Relaxed surfaces of Sc2InSe4 (Cmcm)

Miller indices refer to the conventional cell with roughly a = 3.8 Å, b = 12.9 Å, c = 13.7 Å. A slab's termination, or an adsorbate's site, needn't be the most stable one. Unless it was free, the lattice is the bulk crystal's, which may come from another functional.

A (001) slab (4 In, 8 Sc and 16 Se atoms), relaxed in RPBE:
28
Lattice="3.899 0 0 0 13.0555 0 0 0 28.7555" pbc="T T F"
Se 1.95 12.58 7.425
In 0 0.979 8.46
Se 0 9.487 9.109
Se 1.95 3.112 9.199
Sc 1.95 11.061 9.84
Sc 0 4.709 10.308
Se 1.95 6.496 10.762
Se 0 13.034 11.006
Sc 0 8.373 11.609
Sc 1.95 1.767 11.974
Se 1.95 10.033 12.302
Se 0 3.512 12.552
Se 0 7.509 14.3
In 0 11.871 14.275
Se 1.95 0.982 14.456
In 1.95 5.343 14.481
Se 1.95 10.04 16.203
Se 0 3.506 16.454
Sc 0 8.294 16.781
Sc 1.95 1.845 17.147
Se 1.95 6.506 17.749
Se 0 13.024 17.994
Sc 1.95 11.237 18.447
Sc 0 4.533 18.916
Se 1.95 2.959 19.646
Se 0 9.64 19.557
In 1.95 7.507 20.295
Se 0 6.052 21.33

A (001) slab with N added as an adsorbate (8 In, 1 N, 16 Sc and 32 Se atoms), relaxed in RPBE with the first 44 atoms held:
57
Lattice="7.798 0 0 0 13.0555 0 0 0 28.7555" pbc="T T F"
Se 1.95 12.58 6.175
Se 5.849 12.58 6.175
In 0 0.979 7.21
In 3.899 0.979 7.21
Se 1.95 3.112 7.949
Se 5.849 3.112 7.949
Se 0 9.487 7.859
Se 3.899 9.487 7.859
Sc 1.95 11.061 8.59
Sc 5.849 11.061 8.59
Sc 0 4.709 9.058
Sc 3.899 4.709 9.058
Se 1.95 6.496 9.512
Se 5.849 6.496 9.512
Se 0 13.034 9.756
Se 3.899 13.034 9.756
Sc 0 8.373 10.359
Sc 3.899 8.373 10.359
Sc 1.95 1.767 10.724
Sc 5.849 1.767 10.724
Se 1.95 10.033 11.052
Se 5.849 10.033 11.052
Se 0 3.512 11.302
Se 3.899 3.512 11.302
Se 0 7.509 13.05
Se 3.899 7.509 13.05
In 0 11.871 13.025
In 3.899 11.871 13.025
Se 1.95 0.982 13.206
Se 5.849 0.982 13.206
In 1.95 5.343 13.231
In 5.849 5.343 13.231
Se 1.95 10.04 14.953
Se 5.849 10.04 14.953
Se 0 3.506 15.204
Se 3.899 3.506 15.204
Sc 0 8.294 15.531
Sc 3.899 8.294 15.531
Sc 1.95 1.845 15.897
Sc 5.849 1.845 15.897
Se 1.95 6.506 16.499
Se 5.849 6.506 16.499
Se 0 13.024 16.744
Se 3.899 13.024 16.744
Sc 1.782 11.095 17.239
Sc 6.013 11.094 17.243
N 7.794 9.902 17.5
Sc 0.014 4.468 17.671
Sc 3.906 4.497 17.657
Se 3.875 9.555 18.222
Se 1.979 2.921 18.392
Se 5.836 2.93 18.393
In 1.917 7.332 19.131
In 5.95 7.27 19.149
Se 7.784 9.343 19.308
Se 0.05 5.679 20.123
Se 3.915 5.989 20.146

A (001) slab (8 In, 16 Sc and 32 Se atoms), relaxed in RPBE with the first 44 atoms held:
56
Lattice="7.798 0 0 0 13.0555 0 0 0 28.7555" pbc="T T F"
Se 1.95 12.58 6.175
Se 5.849 12.58 6.175
In 0 0.979 7.21
In 3.899 0.979 7.21
Se 1.95 3.112 7.949
Se 5.849 3.112 7.949
Se 0 9.487 7.859
Se 3.899 9.487 7.859
Sc 1.95 11.061 8.59
Sc 5.849 11.061 8.59
Sc 0 4.709 9.058
Sc 3.899 4.709 9.058
Se 1.95 6.496 9.512
Se 5.849 6.496 9.512
Se 0 13.034 9.756
Se 3.899 13.034 9.756
Sc 0 8.373 10.359
Sc 3.899 8.373 10.359
Sc 1.95 1.767 10.724
Sc 5.849 1.767 10.724
Se 1.95 10.033 11.052
Se 5.849 10.033 11.052
Se 0 3.512 11.302
Se 3.899 3.512 11.302
Se 0 7.509 13.05
Se 3.899 7.509 13.05
In 0 11.871 13.025
In 3.899 11.871 13.025
Se 1.95 0.982 13.206
Se 5.849 0.982 13.206
In 1.95 5.343 13.231
In 5.849 5.343 13.231
Se 1.95 10.04 14.953
Se 5.849 10.04 14.953
Se 0 3.506 15.204
Se 3.899 3.506 15.204
Sc 0 8.294 15.531
Sc 3.899 8.294 15.531
Sc 1.95 1.845 15.897
Sc 5.849 1.845 15.897
Se 1.95 6.506 16.499
Se 5.849 6.506 16.499
Se 0 13.024 16.744
Se 3.899 13.024 16.744
Sc 1.949 11.238 17.198
Sc 5.847 11.238 17.198
Sc 0.005 4.531 17.667
Sc 3.904 4.531 17.667
Se 3.891 9.64 18.312
Se 7.788 9.64 18.312
Se 1.953 2.959 18.397
Se 5.852 2.959 18.397
In 1.968 7.507 19.044
In 5.868 7.509 19.042
Se 0.017 6.055 20.081
Se 3.918 6.058 20.081

A (001) slab with H added as an adsorbate (1 H, 8 In, 16 Sc and 32 Se atoms), relaxed in RPBE with the first 44 atoms held:
57
Lattice="7.798 0 0 0 13.0555 0 0 0 28.7555" pbc="T T F"
Se 1.95 12.58 6.175
Se 5.849 12.58 6.175
In 0 0.979 7.21
In 3.899 0.979 7.21
Se 1.95 3.112 7.949
Se 5.849 3.112 7.949
Se 0 9.487 7.859
Se 3.899 9.487 7.859
Sc 1.95 11.061 8.59
Sc 5.849 11.061 8.59
Sc 0 4.709 9.058
Sc 3.899 4.709 9.058
Se 1.95 6.496 9.512
Se 5.849 6.496 9.512
Se 0 13.034 9.756
Se 3.899 13.034 9.756
Sc 0 8.373 10.359
Sc 3.899 8.373 10.359
Sc 1.95 1.767 10.724
Sc 5.849 1.767 10.724
Se 1.95 10.033 11.052
Se 5.849 10.033 11.052
Se 0 3.512 11.302
Se 3.899 3.512 11.302
Se 0 7.509 13.05
Se 3.899 7.509 13.05
In 0 11.871 13.025
In 3.899 11.871 13.025
Se 1.95 0.982 13.206
Se 5.849 0.982 13.206
In 1.95 5.343 13.231
In 5.849 5.343 13.231
Se 1.95 10.04 14.953
Se 5.849 10.04 14.953
Se 0 3.506 15.204
Se 3.899 3.506 15.204
Sc 0 8.294 15.531
Sc 3.899 8.294 15.531
Sc 1.95 1.845 15.897
Sc 5.849 1.845 15.897
Se 1.95 6.506 16.499
Se 5.849 6.506 16.499
Se 0 13.024 16.744
Se 3.899 13.024 16.744
Sc 1.966 11.239 17.212
Sc 5.841 11.199 17.22
Sc 7.709 4.597 17.577
Sc 3.933 4.677 17.665
Se 3.889 9.666 18.24
Se 1.926 3.075 18.332
Se 0.097 9.659 18.326
Se 5.812 2.995 18.375
In 1.827 7.574 18.979
Se 7.525 6.152 19.987
Se 3.702 6.178 20.094
H 0.64 5.414 20.893
In 5.312 8.448 20.855

A (001) slab with H added as an adsorbate (1 H, 8 In, 16 Sc and 32 Se atoms), relaxed in RPBE with the first 44 atoms held:
57
Lattice="7.798 0 0 0 13.0555 0 0 0 28.7555" pbc="T T F"
Se 1.95 12.58 6.175
Se 5.849 12.58 6.175
In 0 0.979 7.21
In 3.899 0.979 7.21
Se 1.95 3.112 7.949
Se 5.849 3.112 7.949
Se 0 9.487 7.859
Se 3.899 9.487 7.859
Sc 1.95 11.061 8.59
Sc 5.849 11.061 8.59
Sc 0 4.709 9.058
Sc 3.899 4.709 9.058
Se 1.95 6.496 9.512
Se 5.849 6.496 9.512
Se 0 13.034 9.756
Se 3.899 13.034 9.756
Sc 0 8.373 10.359
Sc 3.899 8.373 10.359
Sc 1.95 1.767 10.724
Sc 5.849 1.767 10.724
Se 1.95 10.033 11.052
Se 5.849 10.033 11.052
Se 0 3.512 11.302
Se 3.899 3.512 11.302
Se 0 7.509 13.05
Se 3.899 7.509 13.05
In 0 11.871 13.025
In 3.899 11.871 13.025
Se 1.95 0.982 13.206
Se 5.849 0.982 13.206
In 1.95 5.343 13.231
In 5.849 5.343 13.231
Se 1.95 10.04 14.953
Se 5.849 10.04 14.953
Se 0 3.506 15.204
Se 3.899 3.506 15.204
Sc 0 8.294 15.531
Sc 3.899 8.294 15.531
Sc 1.95 1.845 15.897
Sc 5.849 1.845 15.897
Se 1.95 6.506 16.499
Se 5.849 6.506 16.499
Se 0 13.024 16.744
Se 3.899 13.024 16.744
Sc 1.95 11.199 17.222
Sc 5.849 11.231 17.208
Sc 0.063 4.633 17.621
Sc 3.836 4.633 17.621
Se 3.947 9.621 18.247
Se 7.75 9.621 18.247
Se 5.849 3.072 18.333
Se 1.95 2.997 18.378
In 5.849 7.586 18.988
Se 3.982 6.05 20.094
Se 7.715 6.05 20.094
In 1.95 7.662 20.174
H 1.95 9.111 21.121
